Relaxed surfaces of ScIn17N18 (R3m)

Miller indices refer to the conventional cell with roughly a = 10.6 Å, c = 17.1 Å. A slab's termination, or an adsorbate's site, needn't be the most stable one. Unless it was free, the lattice is the bulk crystal's, which may come from another functional.

A (10-10) slab (68 In, 72 N and 4 Sc atoms), relaxed in r2SCAN+rVV10 with the first 72 atoms held:
144
Lattice="10.6059 0 0 0 17.0632 0 0 0 25.1545" pbc="T T F"
In 0 0.009 10.517
N 0 2.17 10.517
N 3.533 2.163 10.517
N 7.072 2.163 10.517
Sc 0 5.678 10.517
In 3.531 5.685 10.52
In 7.075 5.685 10.52
N 0 7.779 10.517
N 3.536 7.85 10.515
N 7.07 7.85 10.515
In 0 11.374 10.517
In 3.535 11.373 10.512
In 7.071 11.373 10.512
N 0 13.534 10.517
N 3.536 13.538 10.519
N 7.069 13.538 10.519
In 3.54 17.061 10.52
In 7.066 17.061 10.52
In 5.303 2.832 11.548
In 1.769 2.858 11.538
In 8.837 2.858 11.538
N 1.73 5.029 11.516
N 5.303 4.997 11.538
N 8.876 5.029 11.516
In 1.758 8.519 11.532
In 5.303 8.533 11.539
In 8.848 8.519 11.532
N 1.767 10.685 11.537
N 5.303 10.695 11.539
N 8.839 10.685 11.537
In 1.767 14.221 11.537
In 5.303 14.234 11.537
In 8.839 14.221 11.537
N 1.766 16.382 11.537
N 8.839 16.382 11.537
N 5.303 16.404 11.581
N 5.303 2.091 13.579
N 1.767 2.163 13.577
N 8.839 2.163 13.577
In 1.768 5.685 13.573
In 5.303 5.687 13.579
In 8.838 5.685 13.573
N 5.303 7.846 13.579
N 1.766 7.85 13.58
N 8.839 7.85 13.58
In 1.763 11.373 13.582
In 5.303 11.384 13.579
In 8.843 11.373 13.582
N 1.77 13.538 13.579
N 5.303 13.546 13.579
N 8.836 13.538 13.579
In 1.772 17.061 13.581
Sc 5.303 17.054 13.579
In 8.833 17.061 13.581
In 0 2.846 14.6
In 3.545 2.832 14.594
In 7.061 2.832 14.594
N 0 5.007 14.601
N 3.536 4.997 14.599
N 7.07 4.997 14.599
In 0 8.546 14.598
In 3.536 8.533 14.599
In 7.07 8.533 14.599
N 0 10.716 14.643
N 3.537 10.695 14.599
N 7.069 10.695 14.599
In 0 14.207 14.61
In 3.534 14.234 14.6
In 7.072 14.234 14.6
N 0 16.373 14.6
N 3.573 16.404 14.578
N 7.033 16.404 14.578
N 5.303 2.182 7.441
N 1.771 7.881 7.431
N 5.303 7.939 7.426
N 8.835 7.881 7.431
N 1.774 13.548 7.443
N 8.832 13.548 7.443
N 1.772 2.172 7.457
N 8.834 2.172 7.457
Sc 5.303 11.331 7.472
N 5.303 13.255 7.588
In 1.781 0.143 7.693
In 8.825 0.143 7.693
In 5.303 0.162 7.695
In 1.767 5.854 7.685
In 5.303 5.903 7.665
In 8.839 5.854 7.685
In 1.772 11.522 7.701
In 8.834 11.522 7.701
In 0 2.825 8.392
In 3.54 2.827 8.395
In 7.066 2.827 8.395
N 3.551 4.986 8.428
N 7.055 4.986 8.428
In 0 8.492 8.403
In 3.521 8.53 8.413
In 7.085 8.53 8.413
N 0 10.642 8.449
N 3.573 10.688 8.434
N 7.033 10.688 8.434
In 3.57 14.13 8.394
In 7.036 14.13 8.394
In 0 14.185 8.391
N 0 16.34 8.441
N 3.55 16.303 8.439
N 7.056 16.303 8.439
N 0 4.995 8.479
N 0 2.12 16.676
N 3.536 2.116 16.675
N 7.07 2.116 16.675
In 3.536 5.65 16.724
In 7.07 5.65 16.724
In 0 5.65 16.724
N 0 7.801 16.679
N 3.54 7.805 16.674
N 7.066 7.805 16.674
In 3.53 11.343 16.722
In 7.076 11.343 16.722
Sc 0 11.356 16.712
N 0 13.475 16.68
N 3.533 13.499 16.676
N 7.073 13.499 16.676
In 0 17.03 16.722
In 3.537 17.024 16.717
In 7.069 17.024 16.717
In 1.77 2.992 17.443
In 5.303 2.989 17.448
In 8.836 2.992 17.443
In 1.77 8.676 17.438
In 5.303 8.687 17.445
In 8.836 8.676 17.438
In 1.759 14.373 17.438
In 5.303 14.37 17.447
In 8.847 14.373 17.438
N 1.719 10.7 17.578
N 8.887 10.7 17.578
N 1.768 5.018 17.677
N 5.303 5.016 17.677
N 8.838 5.018 17.677
N 5.303 10.715 17.672
N 1.769 16.398 17.675
N 5.303 16.397 17.681
N 8.837 16.398 17.675

A (11-20) slab (34 In, 36 N and 2 Sc atoms), relaxed in r2SCAN+rVV10:
72
Lattice="8.3573 0 0 3.2553 12.502 0 0 0 23.7478" pbc="T T F"
N 6.356 0.902 7.405
N 1.492 1.54 7.403
N 5.381 5.725 7.398
N 5.724 9.235 7.415
N 9.22 9.867 7.412
N 1.895 5.072 7.537
In 8.299 0.199 7.643
In 9.019 3.43 7.645
In 3.841 4.372 7.644
In 8.388 11.758 7.638
In 4.495 7.595 7.655
In 7.667 8.527 7.651
In 2.686 1.359 9.168
In 6.094 2.079 9.169
N 4.14 2.951 9.213
N 7.573 3.65 9.209
In 6.561 5.541 9.173
Sc 9.944 6.252 9.182
N 8.034 7.119 9.224
N 3.046 7.771 9.222
In 10.418 9.68 9.174
In 5.465 10.414 9.175
N 3.508 11.286 9.222
N 6.954 11.975 9.214
N 1.887 5.081 10.94
N 6.376 0.883 10.974
N 1.466 1.567 10.97
In 8.795 3.464 11.006
In 3.842 4.159 11.002
N 5.334 5.732 10.974
In 4.29 7.621 11.007
In 7.719 8.324 11.012
N 5.754 9.219 10.984
N 9.207 9.9 10.984
In 8.168 11.789 11.01
In 11.593 12.488 11.018
In 2.663 1.37 12.74
In 6.091 2.073 12.736
In 6.541 5.538 12.737
In 9.966 6.237 12.73
In 10.422 9.715 12.742
In 5.47 10.41 12.746
N 4.126 2.968 12.764
N 7.58 3.649 12.764
N 8.003 7.134 12.773
N 3.093 7.818 12.778
N 3.515 11.332 12.808
N 6.962 11.983 12.774
N 6.406 0.868 14.524
N 1.418 1.52 14.526
N 1.881 5.035 14.526
N 5.326 5.724 14.534
N 5.768 9.202 14.535
N 9.2 9.901 14.539
Sc 8.317 0.001 14.566
In 8.791 3.429 14.574
In 3.837 4.163 14.573
In 4.313 7.61 14.58
In 7.721 8.33 14.578
In 8.189 11.792 14.575
In 2.868 1.344 16.093
In 6.039 2.276 16.097
In 6.76 5.508 16.11
In 9.927 6.45 16.104
In 10.646 9.681 16.103
In 5.469 10.623 16.104
N 3.523 11.323 16.211
N 4.096 2.984 16.333
N 7.593 3.616 16.335
N 7.983 7.153 16.342
N 3.12 7.791 16.344
N 7.009 11.976 16.349

A (02-21) slab (51 In, 54 N and 3 Sc atoms), relaxed in r2SCAN+rVV10 with the first 36 atoms held:
108
Lattice="10.6059 0 0 -5.3029 11.7803 0 0 0 27.5351" pbc="T T F"
In 1.767 1.422 11.885
In 5.303 1.433 11.889
In 8.839 1.422 11.885
In -1.768 10.185 12.135
In 1.768 10.185 12.135
In 5.303 10.188 12.13
N 1.766 3.509 12.447
N 5.303 3.541 12.41
N 8.839 3.509 12.447
N 0 0.493 12.691
N 3.536 0.497 12.691
N 7.069 0.497 12.691
In 5.303 6.903 13.349
In -1.769 6.926 13.365
In 1.769 6.926 13.365
In 0 3.909 13.611
In 3.54 3.899 13.605
In 7.066 3.899 13.605
N 5.303 8.992 13.921
N -1.73 9.016 13.951
N 1.73 9.016 13.951
N 0 5.997 14.172
N 3.533 5.989 14.17
N 7.072 5.989 14.17
In 0 0.626 14.84
In 3.545 0.611 14.842
In 7.061 0.611 14.842
In -3.531 9.391 15.083
Sc 0 9.384 15.084
In 3.531 9.391 15.083
N 0 2.713 15.401
N 3.536 2.704 15.4
N 7.07 2.704 15.4
N 0 11.413 15.63
N -3.536 11.481 15.65
N 3.536 11.481 15.65
In 0 5.322 7.456
In 3.434 5.314 7.478
In 7.172 5.314 7.478
In -1.767 8.535 7.737
In 1.767 8.535 7.737
In 5.303 8.516 7.737
N 5.303 10.543 8.02
N -1.767 10.562 8.011
N 1.767 10.562 8.011
N 0 7.447 8.201
N 3.53 7.438 8.204
N 7.076 7.438 8.204
In 0 2.291 9.127
In 3.537 2.299 9.142
In 7.069 2.299 9.142
In -3.534 10.962 9.075
In 0 10.967 9.076
In 3.534 10.962 9.075
N 0 4.353 9.507
N 3.582 4.357 9.535
N 7.024 4.357 9.535
N 1.769 1.288 9.664
N 5.303 1.288 9.665
N 8.837 1.288 9.664
In 0 7.727 10.413
In 3.545 7.716 10.42
In 7.061 7.716 10.42
In -1.775 4.745 10.669
In 1.775 4.745 10.669
Sc 5.303 4.741 10.674
N -3.534 9.808 10.96
N 0 9.815 10.958
N 3.534 9.808 10.96
N 5.303 6.749 11.186
N -1.767 6.814 11.207
N 1.767 6.814 11.207
In 0 6.118 16.352
In 3.582 6.139 16.383
In 7.024 6.139 16.383
In 1.766 3.118 16.537
In 5.303 3.143 16.535
In 8.84 3.118 16.537
N -3.6 8.222 16.905
N 0 8.208 16.894
N 3.6 8.222 16.905
N -1.772 5.221 17.16
N 1.772 5.221 17.16
N 5.303 5.164 17.177
In 0 11.494 17.839
In -3.533 11.568 17.837
In 3.533 11.568 17.837
In -1.822 8.81 17.864
In 1.822 8.81 17.864
N 5.303 1.808 18.281
In 5.303 8.759 18.323
N 1.746 1.927 18.357
N 8.86 1.927 18.357
N -1.777 10.711 18.627
N 1.777 10.711 18.627
N 5.303 10.871 18.682
In 3.591 2.402 19.316
In 7.015 2.402 19.316
In -1.765 4.861 19.303
In 1.765 4.861 19.303
Sc 0 2.048 19.449
In 5.303 5.419 19.477
N 0 3.992 19.934
N 5.303 7.425 19.876
N 3.585 4.302 20.091
N 7.021 4.302 20.091
N -0.547 7.776 20.79
N 0.547 7.776 20.79

A (01-12) slab (34 In, 36 N and 2 Sc atoms), relaxed in r2SCAN+rVV10 with the first 29 atoms held:
72
Lattice="8.3573 0 0 0 10.6059 0 0 0 26.9094" pbc="T T F"
N 5.259 1.767 11.12
N 5.259 8.839 11.12
In 0.61 0 11.625
In 0.615 3.54 11.614
In 0.615 7.066 11.614
N 2.573 0 12.508
N 2.581 3.536 12.502
N 2.581 7.07 12.502
In 6.28 1.769 13.017
In 6.29 5.303 12.991
In 6.28 8.837 13.017
N 7.496 0 13.208
N 7.501 3.533 13.203
N 7.501 7.072 13.203
In 2.865 1.768 13.704
In 2.86 5.303 13.701
In 2.865 8.838 13.704
N 4.819 1.73 14.623
N 4.824 5.303 14.585
N 4.819 8.876 14.623
In 0.167 0 15.102
In 0.175 3.536 15.093
In 0.175 7.07 15.093
N 1.386 1.766 15.285
N 1.39 5.303 15.284
N 1.386 8.839 15.285
Sc 5.108 0 15.779
In 5.102 3.531 15.782
In 5.102 7.075 15.782
In 4.653 0 7.235
In 4.621 3.794 7.341
In 4.621 6.812 7.341
N 6.41 0 8.372
N 6.324 3.62 8.5
N 6.324 6.986 8.5
N 3.07 0 8.928
N 3.019 3.538 8.922
N 3.019 7.068 8.922
In 1.933 1.75 9.061
In 1.898 5.303 9.064
In 1.933 8.856 9.061
In 6.692 1.768 9.423
In 6.692 8.838 9.423
Sc 6.733 5.303 9.518
N 0.318 1.773 10.395
N 0.319 5.303 10.413
N 0.318 8.833 10.395
In 4.102 0 10.929
In 4.112 3.539 10.924
In 4.112 7.067 10.924
N 5.278 5.303 11.105
N 6.962 0 16.593
N 7.078 3.534 16.718
N 7.078 7.072 16.718
In 2.53 1.726 17.134
In 2.53 8.88 17.134
N 3.759 0 17.336
In 2.316 5.303 17.275
N 3.589 3.532 17.358
N 3.589 7.074 17.358
In 7.244 1.734 17.879
In 7.244 8.872 17.879
In 7.458 5.303 18.071
N 0.863 0.611 18.274
N 0.863 9.995 18.274
N 1.002 5.303 18.857
In 4.914 0 19.15
In 4.856 3.558 19.099
In 4.856 7.048 19.099
N 5.842 1.792 19.49
N 5.817 5.303 19.482
N 5.842 8.814 19.49
